Relaxed crystal structures

YSbBr6 (P312), relaxed in r2SCAN+rVV10:
{"group": "P312", "cell": {"a": 7.021, "c": 6.351}, "sites": [["Y", "1c", "1/3", "2/3", 0], ["Sb", "1e", "2/3", "1/3", 0], ["Br", "6l", 0.3412, -0.0018, 0.2505]]}

Cs3SbBr6 (Fm-3m), relaxed in PBE:
{"group": "Fm-3m", "cell": {"a": 12.462}, "sites": [["Cs", "8c", 0.25, 0.25, 0.25], ["Cs", "4b", 0.5, 0.5, 0.5], ["Sb", "4a", 0, 0, 0], ["Br", "24e", 0.2263, 0, 0]]}

Na3SbBr6 (R-3), relaxed in r2SCAN+rVV10:
{"group": "R-3", "cell": {"a": 7.327, "c": 19.665}, "sites": [["Sb", "3a", 0, 0, 0], ["Na", "3b", 0, 0, 0.5], ["Na", "6c", 0, 0, 0.1894], ["Br", "18f", 0.2993, -0.0192, 0.0844]]}

K3SbBr6 (R-3), relaxed in r2SCAN+rVV10:
{"group": "R-3", "cell": {"a": 8.235, "c": 18.932}, "sites": [["Sb", "3a", 0, 0, 0], ["K", "3b", 0, 0, 0.5], ["K", "6c", 0, 0, 0.2208], ["Br", "18f", 0.258, -0.0366, 0.0856]]}

YSbBr6 (R-3), relaxed in r2SCAN+rVV10:
{"group": "R-3", "cell": {"a": 6.827, "c": 18.941}, "sites": [["Sb", "3a", 0, 0, 0], ["Y", "3b", 0, 0, 0.5], ["Br", "18f", 0.3458, 0.0111, 0.0834]]}
